Relaxed structures: F-43m ZnS(110) on P42/mnm MgH2(110)

3 cells of ZnS(110) on 3 of MgH2(110), with [1-1-2] along [1-10]; the film is strained by −3.6% and −3.9% in the plane and +3.2% along its normal. The learned potential PET-MAD placed the film on the substrate, for up to three pairs of terminations. DFT then relaxed up to 6 Å on each side of the interface, with the rest of the substrate held and the rest of the film rigid, and the same atoms of each slab alone.

The interface (72 H, 36 Mg, 30 S and 30 Zn atoms), relaxed in r2SCAN+rVV10:
168
Lattice="0 6.3181 0 -8.9631 0 0 0 0 51.2" pbc="T T F"
H -8.951 6.309 6.898
H -5.964 6.309 6.898
H -2.976 6.309 6.898
Mg -7.459 6.31 7.995
Mg -4.472 6.31 7.995
Mg -1.484 6.31 7.995
H -7.466 1.965 8.13
H -4.478 1.965 8.13
H -1.49 1.965 8.13
H -7.466 4.335 8.109
H -4.478 4.335 8.109
H -1.491 4.335 8.109
Mg -8.959 3.152 8.356
Mg -5.971 3.152 8.356
Mg -2.983 3.152 8.356
H -5.975 6.309 9.412
H -2.987 6.309 9.412
H 0.001 6.309 9.412
H -8.962 3.158 10.199
H -5.974 3.158 10.199
H -2.986 3.158 10.199
Mg -8.961 6.312 11.328
Mg -5.973 6.312 11.328
Mg -2.986 6.312 11.328
H -7.468 1.239 11.396
H -4.481 1.239 11.396
H -1.493 1.239 11.396
Mg -7.469 3.153 11.434
Mg -4.482 3.153 11.434
Mg -1.494 3.153 11.434
H -7.468 5.068 11.402
H -4.481 5.068 11.402
H -1.493 5.068 11.402
H -5.975 3.159 12.611
H -2.988 3.159 12.611
H 0 3.159 12.611
H -5.975 0 13.304
H -2.988 0 13.304
H 0 0 13.304
Mg -7.469 0 14.537
Mg -4.482 0 14.537
Mg -1.494 0 14.537
H -7.469 1.926 14.537
H -4.482 1.926 14.537
H -1.494 1.926 14.537
Mg -5.975 3.159 14.537
Mg -2.988 3.159 14.537
Mg 0 3.159 14.537
H -7.469 4.392 14.537
H -4.482 4.392 14.537
H -1.494 4.392 14.537
H -5.975 0 15.77
H -2.988 0 15.77
H 0 0 15.77
H -5.975 3.159 16.463
H -2.988 3.159 16.463
H 0 3.159 16.463
Mg -5.975 0 17.696
Mg -2.988 0 17.696
Mg 0 0 17.696
H -7.469 1.233 17.696
H -4.482 1.233 17.696
H -1.494 1.233 17.696
Mg -7.469 3.159 17.696
Mg -4.482 3.159 17.696
Mg -1.494 3.159 17.696
H -7.469 5.085 17.696
H -4.482 5.085 17.696
H -1.494 5.085 17.696
H -5.975 3.159 18.929
H -2.988 3.159 18.929
H 0 3.159 18.929
H -5.975 0 19.622
H -2.988 0 19.622
H 0 0 19.622
Mg -7.462 0.009 20.821
Mg -2.99 3.157 20.835
Mg -4.477 0.001 20.875
H -7.473 1.935 20.866
H -4.488 1.931 20.857
H -1.476 1.93 20.889
Mg -8.947 3.17 20.868
Mg -5.979 3.16 20.876
H -7.459 4.399 20.865
H -4.492 4.391 20.868
H -1.485 4.383 20.871
Mg -1.506 6.314 20.85
H -8.951 6.291 22.017
H -5.992 0.05 22.055
H -2.984 6.306 22.079
H -3.004 3.151 22.752
H -8.887 3.195 22.876
H -6.005 3.151 22.869
H -4.513 5.12 23.847
H -1.506 1.179 23.879
H -7.53 1.317 23.899
H -4.43 1.255 23.924
Mg -1.495 3.077 23.896
H -1.508 4.992 23.867
Mg -0.003 6.275 23.872
Mg -5.977 0.146 23.955
Mg -4.465 3.192 23.979
H -7.41 5.138 23.989
Mg -2.976 6.257 24.056
Mg -7.428 3.239 24.203
H -2.979 2.666 25.158
H -5.79 3.66 25.422
H -0.282 6.114 25.665
S -0.057 3.021 26.289
S -6.171 0.663 26.476
S -3.123 5.339 26.512
Zn -8.462 0.763 26.647
Zn -2.388 3.179 26.63
Zn -5.371 4.817 26.644
Zn -5.411 1.704 28.401
Zn -8.433 3.961 28.407
S -3.121 2.029 28.468
Zn -2.433 6.161 28.53
S -6.157 3.874 28.554
S -0.159 6.126 28.619
S -6.091 0.827 30.447
S -0.15 2.977 30.427
Zn -8.37 0.821 30.515
Zn -2.434 2.936 30.482
Zn -5.437 4.959 30.454
S -3.156 5.104 30.456
Zn -5.423 1.841 32.423
S -3.142 1.903 32.423
Zn -8.41 3.947 32.423
S -6.129 4.009 32.423
Zn -2.435 6.053 32.423
S -0.154 6.115 32.423
Zn -8.41 0.788 34.384
S -6.129 0.85 34.384
Zn -2.435 2.894 34.384
S -0.154 2.956 34.384
Zn -5.423 5 34.384
S -3.142 5.062 34.384
Zn -5.423 1.841 36.344
S -3.142 1.903 36.344
Zn -8.41 3.947 36.344
S -6.129 4.009 36.344
Zn -2.435 6.053 36.344
S -0.154 6.115 36.344
Zn -8.41 0.788 38.305
S -6.129 0.85 38.305
Zn -2.435 2.894 38.305
S -0.154 2.956 38.305
Zn -5.423 5 38.305
S -3.142 5.062 38.305
Zn -5.411 1.856 40.228
Zn -8.398 3.962 40.228
Zn -2.423 6.068 40.228
S -3.126 1.923 40.291
S -6.113 4.029 40.291
S -0.138 6.135 40.291
S -6.133 0.847 42.177
S -0.158 2.953 42.177
S -3.146 5.059 42.177
Zn -8.422 0.775 42.321
Zn -2.446 2.881 42.321
Zn -5.434 4.987 42.321
Zn -2.215 0.049 43.748
Zn -5.203 2.155 43.748
Zn -8.19 4.261 43.748
S -3.073 2.002 44.35
S -6.061 4.109 44.35
S -0.086 6.215 44.35

The strained slab of F-43m ZnS(110) alone (30 S and 30 Zn atoms), relaxed in r2SCAN+rVV10:
60
Lattice="0 6.3181 0 -8.9631 0 0 0 0 32" pbc="T T F"
S -6.048 0.961 7
S -0.072 3.067 7
S -3.06 5.173 7
Zn -8.182 1.105 7.603
Zn -2.207 3.211 7.603
Zn -5.195 5.317 7.603
Zn -5.424 1.835 9.038
Zn -8.412 3.941 9.038
Zn -2.437 6.047 9.038
S -3.135 1.909 9.183
S -6.122 4.015 9.184
S -0.147 6.121 9.184
Zn -8.389 0.81 11.133
S -6.103 0.879 11.073
Zn -2.414 2.916 11.133
S -0.128 2.985 11.073
Zn -5.401 5.022 11.133
S -3.116 5.091 11.073
Zn -5.413 1.846 13.061
S -3.133 1.908 13.061
Zn -8.401 3.952 13.061
S -6.12 4.014 13.061
Zn -2.426 6.058 13.061
S -0.145 6.12 13.061
Zn -8.401 0.793 15.021
S -6.12 0.855 15.022
Zn -2.426 2.899 15.021
S -0.145 2.961 15.022
Zn -5.413 5.005 15.021
S -3.133 5.067 15.022
Zn -5.413 1.846 16.982
S -3.133 1.908 16.982
Zn -8.401 3.952 16.982
S -6.12 4.014 16.982
Zn -2.426 6.058 16.982
S -0.145 6.12 16.982
Zn -8.401 0.793 18.942
S -6.12 0.855 18.943
Zn -2.426 2.899 18.942
S -0.145 2.961 18.943
Zn -5.413 5.005 18.942
S -3.133 5.067 18.943
Zn -5.402 1.861 20.866
S -3.117 1.928 20.928
Zn -8.389 3.967 20.866
S -6.104 4.034 20.928
Zn -2.414 6.073 20.866
S -0.129 6.14 20.928
S -6.124 0.852 22.814
S -0.149 2.958 22.814
S -3.137 5.064 22.814
Zn -8.413 0.78 22.958
Zn -2.437 2.886 22.958
Zn -5.425 4.992 22.958
Zn -2.206 0.054 24.386
Zn -5.194 2.16 24.386
Zn -8.181 4.266 24.386
S -3.064 2.007 24.988
S -6.052 4.113 24.988
S -0.076 6.219 24.988
